Relaxed structures: P63/mmc AlTi4N3(0001) on I4/m Hf5Te4(110)

15 cells of AlTi4N3(0001) on 4 of Hf5Te4(110), with [4-510] along [1-1-1]; the film is strained by +2.5% and −3.7% in the plane and +0.5% along its normal. The learned potential PET-MAD placed the film on the substrate, for up to three pairs of terminations. DFT then relaxed up to 6 Å on each side of the interface, with the rest of the substrate held and the rest of the film rigid, and the same atoms of each slab alone.

The interface (15 Al, 40 Hf, 45 N, 32 Te and 60 Ti atoms), relaxed in r2SCAN+rVV10:
192
Lattice="-1.8867 7.5406 0 -15.0938 0 0 0 0 38.4" pbc="T T F"
Te -13.208 5.839 7.07
Te -9.435 5.839 7.07
Te -5.662 5.839 7.07
Te -1.888 5.839 7.07
Hf -13.211 0.43 7.489
Hf -9.438 0.43 7.489
Hf -5.664 0.43 7.489
Hf -1.891 0.43 7.489
Te -15.094 2.562 7.789
Te -11.321 2.562 7.789
Te -7.547 2.562 7.789
Te -3.774 2.562 7.789
Hf -15.094 5.094 9.173
Hf -11.32 5.094 9.173
Hf -7.547 5.094 9.173
Hf -3.774 5.094 9.173
Hf -13.211 7.534 9.681
Hf -9.438 7.534 9.681
Hf -5.664 7.534 9.681
Hf -1.891 7.534 9.681
Hf -13.207 2.426 10.04
Hf -9.434 2.426 10.04
Hf -5.66 2.426 10.04
Hf -1.887 2.426 10.04
Te -13.207 5.004 11.393
Te -9.434 5.004 11.393
Te -5.66 5.004 11.393
Te -1.887 5.004 11.393
Hf -15.094 7.104 12.059
Hf -11.32 7.104 12.059
Hf -7.547 7.104 12.059
Hf -3.773 7.104 12.059
Te -15.094 1.761 12.168
Te -11.32 1.761 12.168
Te -7.547 1.761 12.168
Te -3.773 1.761 12.168
Te -15.094 5.779 14.635
Te -11.32 5.779 14.635
Te -7.547 5.779 14.635
Te -3.773 5.779 14.635
Hf -15.094 0.436 14.744
Hf -11.32 0.436 14.744
Hf -7.547 0.436 14.744
Hf -3.773 0.436 14.744
Te -13.198 2.554 15.337
Te -9.432 2.567 15.352
Te -5.675 2.57 15.359
Te -1.894 2.557 15.362
Hf -13.182 5.096 16.784
Hf -9.424 5.13 16.825
Hf -5.704 5.139 16.832
Hf -1.897 5.099 16.801
Hf -13.188 0.017 17.126
Hf -9.415 0.03 17.113
Hf -5.696 0.027 17.126
Hf -1.9 0.012 17.119
Hf -15.072 2.465 17.501
Hf -11.312 2.503 17.522
Hf -3.804 2.523 17.53
Hf -7.557 2.594 17.551
Te -15.058 4.914 19.02
Te -11.324 4.909 19.121
Te -3.799 4.939 19.118
Te -7.578 4.983 19.329
Hf -13.16 7.037 19.427
Hf -1.877 6.984 19.408
Hf -5.679 7.191 19.442
Hf -9.502 7.167 19.477
Te -9.434 1.829 19.621
Te -1.853 1.752 19.612
Te -5.696 1.861 19.583
Te -13.202 1.632 19.712
Ti -7.414 3.087 21.817
Ti -15.083 5.637 21.84
Ti -10.423 3.113 21.947
Ti -4.393 3.085 21.875
Ti -12.023 5.641 21.883
Ti -8.999 5.598 21.936
Ti -6.033 5.585 21.91
Ti -3.02 5.623 21.867
Ti -5.746 0.53 21.979
Ti -2.707 0.547 21.984
Ti -14.801 0.6 21.987
Ti -11.798 0.588 22.007
Ti -8.792 0.551 21.988
Ti -13.435 3.134 22.012
Ti -1.359 3.128 21.98
N -5.863 2.261 23.047
N -13.532 4.818 23.047
N -4.486 4.765 23.035
N -1.468 4.808 23.038
N -14.916 2.301 23.079
N -11.903 2.296 23.084
N -8.879 2.275 23.067
N -2.843 2.281 23.051
N -7.484 4.749 23.067
N -10.497 4.785 23.06
N -15.168 7.286 23.08
N -12.158 7.282 23.106
N -9.128 7.277 23.11
N -6.092 7.267 23.1
N -3.071 7.275 23.09
Ti -5.958 3.937 24.25
Ti -7.338 1.445 24.278
Ti -4.306 1.442 24.284
Ti -13.383 1.459 24.31
Ti -10.369 1.453 24.3
Ti -1.3 1.455 24.297
Ti -8.967 3.945 24.271
Ti -15.017 3.971 24.283
Ti -11.994 3.965 24.285
Ti -2.939 3.956 24.265
Ti -4.571 6.447 24.283
Ti -16.646 6.45 24.273
Ti -13.636 6.454 24.281
Ti -10.608 6.454 24.293
Ti -7.585 6.453 24.301
N -8.808 0.607 25.546
N -5.79 0.602 25.543
N -2.772 0.599 25.546
N -7.424 3.117 25.546
N -4.408 3.12 25.54
N -6.037 5.62 25.548
N -3.026 5.63 25.549
N -14.849 0.604 25.553
N -11.834 0.608 25.554
N -13.466 3.128 25.557
N -10.444 3.124 25.552
N -1.393 3.126 25.551
N -15.103 5.638 25.556
N -12.081 5.637 25.556
N -9.06 5.627 25.553
Ti -14.939 2.288 26.801
Ti -11.92 2.288 26.801
Ti -8.901 2.288 26.801
Ti -5.883 2.288 26.801
Ti -2.864 2.288 26.801
Ti -13.555 4.802 26.801
Ti -10.536 4.802 26.801
Ti -7.518 4.802 26.801
Ti -4.499 4.802 26.801
Ti -1.48 4.802 26.801
Ti -15.19 7.315 26.801
Ti -12.172 7.315 26.801
Ti -9.153 7.315 26.801
Ti -6.134 7.315 26.801
Ti -3.115 7.315 26.801
N -13.395 1.459 28.004
N -10.377 1.459 28.004
N -7.358 1.459 28.004
N -4.339 1.459 28.004
N -1.32 1.459 28.004
N -15.031 3.972 28.004
N -12.012 3.972 28.004
N -8.993 3.972 28.004
N -5.974 3.972 28.004
N -2.956 3.972 28.004
N -16.666 6.486 28.004
N -13.647 6.486 28.004
N -10.628 6.486 28.004
N -7.61 6.486 28.004
N -4.591 6.486 28.004
Ti -14.873 0.63 29.16
Ti -11.854 0.63 29.16
Ti -8.836 0.63 29.16
Ti -5.817 0.63 29.16
Ti -2.798 0.63 29.16
Ti -13.49 3.143 29.16
Ti -10.471 3.143 29.16
Ti -7.452 3.143 29.16
Ti -4.433 3.143 29.16
Ti -1.415 3.143 29.16
Ti -15.125 5.657 29.16
Ti -12.106 5.657 29.16
Ti -9.087 5.657 29.16
Ti -6.069 5.657 29.16
Ti -3.05 5.657 29.16
Al -14.995 2.337 31.385
Al -11.977 2.337 31.385
Al -8.958 2.337 31.385
Al -5.939 2.337 31.385
Al -2.92 2.337 31.385
Al -13.612 4.85 31.385
Al -10.593 4.85 31.385
Al -7.574 4.85 31.385
Al -4.556 4.85 31.385
Al -1.537 4.85 31.385
Al -15.247 7.364 31.385
Al -12.228 7.364 31.385
Al -9.209 7.364 31.385
Al -6.191 7.364 31.385
Al -3.172 7.364 31.385

The strained slab of P63/mmc AlTi4N3(0001) alone (15 Al, 45 N and 60 Ti atoms), relaxed in r2SCAN+rVV10:
120
Lattice="-1.8867 7.5406 0 -15.0938 0 0 0 0 23.04" pbc="T T F"
Ti -14.84 0.595 6.812
Ti -11.821 0.595 6.812
Ti -8.803 0.595 6.812
Ti -5.784 0.595 6.812
Ti -2.765 0.595 6.812
Ti -13.457 3.109 6.812
Ti -10.438 3.109 6.812
Ti -7.419 3.109 6.812
Ti -4.4 3.109 6.812
Ti -1.381 3.109 6.812
Ti -15.092 5.622 6.812
Ti -12.073 5.622 6.812
Ti -9.054 5.622 6.812
Ti -6.035 5.622 6.812
Ti -3.017 5.622 6.812
N -14.93 2.276 7.935
N -11.911 2.276 7.935
N -8.892 2.276 7.935
N -5.873 2.276 7.935
N -2.855 2.276 7.935
N -13.546 4.79 7.935
N -10.527 4.79 7.935
N -7.508 4.79 7.935
N -4.49 4.79 7.935
N -1.471 4.79 7.935
N -15.181 7.303 7.935
N -12.162 7.303 7.935
N -9.144 7.303 7.935
N -6.125 7.303 7.935
N -3.106 7.303 7.935
Ti -13.39 1.446 9.144
Ti -10.371 1.446 9.145
Ti -7.352 1.446 9.144
Ti -4.333 1.446 9.144
Ti -1.315 1.446 9.144
Ti -15.025 3.959 9.145
Ti -12.006 3.959 9.145
Ti -8.988 3.959 9.145
Ti -5.969 3.959 9.144
Ti -2.95 3.959 9.145
Ti -16.66 6.473 9.144
Ti -13.641 6.473 9.145
Ti -10.623 6.473 9.145
Ti -7.604 6.473 9.144
Ti -4.585 6.473 9.144
N -14.861 0.614 10.417
N -11.842 0.614 10.417
N -8.824 0.614 10.417
N -5.805 0.614 10.417
N -2.786 0.614 10.417
N -13.478 3.127 10.417
N -10.459 3.127 10.417
N -7.44 3.127 10.417
N -4.421 3.127 10.417
N -1.402 3.127 10.417
N -15.113 5.641 10.417
N -12.094 5.641 10.417
N -9.075 5.641 10.417
N -6.056 5.641 10.417
N -3.038 5.641 10.417
Ti -14.951 2.295 11.666
Ti -11.932 2.295 11.666
Ti -8.914 2.295 11.666
Ti -5.895 2.295 11.666
Ti -2.876 2.295 11.666
Ti -13.567 4.809 11.666
Ti -10.549 4.809 11.666
Ti -7.53 4.809 11.666
Ti -4.511 4.809 11.666
Ti -1.492 4.809 11.666
Ti -15.203 7.322 11.666
Ti -12.184 7.322 11.666
Ti -9.165 7.322 11.666
Ti -6.146 7.322 11.666
Ti -3.128 7.322 11.666
N -13.408 1.466 12.869
N -10.389 1.466 12.869
N -7.37 1.466 12.869
N -4.351 1.466 12.869
N -1.333 1.466 12.869
N -15.043 3.979 12.869
N -12.024 3.979 12.869
N -9.005 3.979 12.869
N -5.987 3.979 12.869
N -2.968 3.979 12.869
N -16.678 6.493 12.869
N -13.659 6.493 12.869
N -10.64 6.493 12.869
N -7.622 6.493 12.869
N -4.603 6.493 12.869
Ti -14.886 0.637 14.025
Ti -11.867 0.637 14.025
Ti -8.848 0.637 14.025
Ti -5.829 0.637 14.025
Ti -2.811 0.637 14.025
Ti -13.502 3.15 14.025
Ti -10.483 3.15 14.025
Ti -7.465 3.15 14.025
Ti -4.446 3.15 14.025
Ti -1.427 3.15 14.025
Ti -15.137 5.664 14.025
Ti -12.118 5.664 14.025
Ti -9.1 5.664 14.025
Ti -6.081 5.664 14.025
Ti -3.062 5.664 14.025
Al -15.008 2.344 16.25
Al -11.989 2.344 16.25
Al -8.97 2.344 16.25
Al -5.951 2.344 16.25
Al -2.933 2.344 16.25
Al -13.624 4.858 16.25
Al -10.605 4.858 16.25
Al -7.587 4.858 16.25
Al -4.568 4.858 16.25
Al -1.549 4.858 16.25
Al -15.259 7.371 16.25
Al -12.241 7.371 16.25
Al -9.222 7.371 16.25
Al -6.203 7.371 16.25
Al -3.184 7.371 16.25
